Orthorhombic CdCuPBr from first principles

CdCuPBr was modelled from CdZnPI (Pmm2; itself a randomly generated crystal) by replacing I by Br, then replacing Zn by Cu.

Structure relaxed by PBEsol in the program VASP. Relaxed separately: the machine-learned potential PET-OMAD-S.

Computing times, on virtual CPUs of a shared server
Method | k-points | One run
PBEsol (VASP) | 10×9×7 | 2.9 min on 1 CPU
PET-OMAD-S | n/a | under 1 s on 1 CPU
One run is the wall time to compute the 4-atom cell from scratch, at fixed geometry with those k-points, plus any analysis of its bands, orbitals and charges, which differs between methods.

The cell's proportions changed by 30% as it relaxed. The density of states is a broadened average over interpolated bands, and can be 20% or more from the value at the Fermi level itself. The formation energy's elemental references include the Br2 molecule and orthorhombic P. The Fermi velocity is from interpolated bands, which at times puts it 10 to 20% too low.

The crystal is orthorhombic (Pmm2). Its primitive cell in POSCAR format:
CdCuPBr
1.0
3.4554 0 0
0 4.221 0
0 0 6.3456
P Cu Cd Br
1 1 1 1
Direct
0.5 0 0.3242
0 0 0.5433
0.5 0.5 0.1211
0 0.5 0.7751

At 0 K, PBEsol finds no imaginary vibration at the zone centre.

Property | PBEsol | PET-OMAD-S
Formation energy (eV/atom) | −0.163 | −0.163
Volume per atom (Å³) | 23.14 | 22.98
Bulk modulus (GPa) | n/a | 47
Density of states at E_F (states/eV per atom) | 0.30 | n/a
Highest phonon at Γ (cm⁻¹) | 327 | 341
Mean Fermi velocity (10⁵ m/s) | 4.7 | n/a

It has no band gap in PBEsol, and the states at the Fermi level are mainly Cu d and P p.